Relaxed structures: Fm-3m NaCl(100) on R3m MoS2(0001)

3 cells of NaCl(100) on 5 of MoS2(0001), with [001] along [10-10]; the film is strained by −0.9% and −4.6% in the plane and +1.3% along its normal. The learned potential PET-MAD placed the film on the substrate, for up to three pairs of terminations. DFT then relaxed up to 6 Å on each side of the interface, with the rest of the substrate held and the rest of the film rigid, and the same atoms of each slab alone.

The interface (21 Cl, 20 Mo, 21 Na and 40 S atoms), relaxed in r2SCAN+rVV10:
102
Lattice="0 5.5037 0 -7.9439 -2.7519 0 0 0 56" pbc="T T F"
S -6.357 -1.825 7.112
S -4.768 0.927 7.112
S -1.591 0.926 7.112
S -3.18 3.678 7.112
S -0.002 3.678 7.112
Mo -6.358 0.008 8.666
Mo -3.18 0.008 8.666
Mo -0.003 0.009 8.666
Mo -4.769 2.76 8.666
Mo -1.591 2.76 8.666
S -6.357 -1.824 10.22
S -4.768 0.927 10.22
S -1.591 0.928 10.22
S -3.179 3.679 10.22
S -0.002 3.679 10.22
S -6.355 0 13.255
S -3.178 0 13.255
S 0 0 13.255
S -4.766 2.752 13.255
S -1.589 2.752 13.255
Mo -4.766 -0.917 14.809
Mo -6.355 1.835 14.809
Mo -3.178 1.835 14.809
Mo 0 1.835 14.809
Mo -1.589 4.586 14.809
S -6.355 0 16.365
S -3.178 0 16.365
S 0 0 16.365
S -4.766 2.752 16.365
S -1.589 2.752 16.365
S -4.766 -0.917 19.458
S -6.355 1.835 19.458
S -3.178 1.835 19.458
S 0 1.835 19.458
S -1.589 4.586 19.458
Mo -6.355 -1.835 21.012
Mo -4.766 0.917 21.012
Mo -1.589 0.917 21.012
Mo -3.178 3.669 21.012
Mo 0 3.669 21.012
S -4.766 -0.917 22.567
S -6.355 1.835 22.567
S -3.178 1.835 22.567
S 0 1.835 22.567
S -1.589 4.586 22.567
S -6.349 -1.851 25.588
S -7.939 0.904 25.588
S -4.76 0.898 25.589
S -1.584 0.902 25.587
S -3.173 3.649 25.588
Mo -6.35 -0.017 27.141
Mo -3.171 -0.021 27.144
Mo -7.939 2.74 27.142
Mo -4.762 2.731 27.145
Mo -1.584 2.736 27.142
S -6.349 -1.847 28.697
S -7.939 0.911 28.694
S -4.759 0.894 28.696
S -1.584 0.906 28.698
S -3.176 3.648 28.697
Cl -2.536 -0.462 31.946
Cl -5.184 2.298 31.943
Cl -7.834 -0.489 31.968
Na -5.184 -0.46 32.01
Na -7.832 2.268 32.001
Na -2.537 2.291 32.023
Na -7.835 -0.479 34.763
Cl -5.184 -0.468 34.787
Na -2.536 -0.473 34.753
Cl -7.833 2.273 34.788
Na -5.188 2.286 34.751
Cl -2.541 2.281 34.794
Cl -7.832 -0.476 37.585
Na -5.184 -0.476 37.585
Cl -2.536 -0.476 37.585
Na -7.832 2.276 37.585
Cl -5.184 2.276 37.585
Na -2.536 2.276 37.585
Na -7.832 -0.476 40.397
Cl -5.184 -0.476 40.397
Na -2.536 -0.476 40.397
Cl -7.832 2.276 40.397
Na -5.184 2.276 40.397
Cl -2.536 2.276 40.397
Cl -7.832 -0.476 43.209
Na -5.184 -0.476 43.209
Cl -2.536 -0.476 43.209
Na -7.832 2.276 43.209
Cl -5.184 2.276 43.209
Na -2.536 2.276 43.209
Na -7.822 -0.469 46.039
Cl -5.177 -0.474 46.006
Na -2.526 -0.469 46.039
Cl -7.825 2.277 46.006
Na -5.174 2.283 46.039
Cl -2.529 2.277 46.006
Na -5.18 -0.473 48.773
Na -7.827 2.279 48.773
Na -2.532 2.279 48.773
Cl -7.827 -0.475 48.888
Cl -2.531 -0.475 48.888
Cl -5.179 2.277 48.888

The strained slab of Fm-3m NaCl(100) alone (21 Cl and 21 Na atoms), relaxed in r2SCAN+rVV10:
42
Lattice="0 5.5037 0 -7.9439 -2.7519 0 0 0 30.24" pbc="T T F"
Cl -7.825 -0.477 6.637
Cl -2.531 -0.479 6.639
Cl -5.179 2.274 6.632
Na -5.179 -0.475 6.752
Na -7.826 2.276 6.755
Na -2.531 2.275 6.757
Na -7.827 -0.478 9.471
Cl -5.181 -0.479 9.509
Na -2.536 -0.48 9.476
Cl -7.829 2.273 9.512
Na -5.179 2.275 9.457
Cl -2.533 2.271 9.51
Cl -7.832 -0.476 12.306
Na -5.184 -0.476 12.306
Cl -2.536 -0.476 12.306
Na -7.832 2.276 12.306
Cl -5.184 2.276 12.306
Na -2.536 2.276 12.306
Na -7.832 -0.476 15.118
Cl -5.184 -0.476 15.118
Na -2.536 -0.476 15.118
Cl -7.832 2.276 15.118
Na -5.184 2.276 15.118
Cl -2.536 2.276 15.118
Cl -7.832 -0.476 17.93
Na -5.184 -0.476 17.93
Cl -2.536 -0.476 17.93
Na -7.832 2.276 17.93
Cl -5.184 2.276 17.93
Na -2.536 2.276 17.93
Cl -5.177 -0.474 20.726
Cl -7.825 2.277 20.726
Cl -2.529 2.277 20.726
Na -7.822 -0.469 20.76
Na -2.526 -0.469 20.76
Na -5.174 2.283 20.76
Na -5.18 -0.473 23.494
Na -7.827 2.279 23.494
Na -2.532 2.279 23.494
Cl -7.827 -0.475 23.608
Cl -2.531 -0.475 23.608
Cl -5.179 2.277 23.608
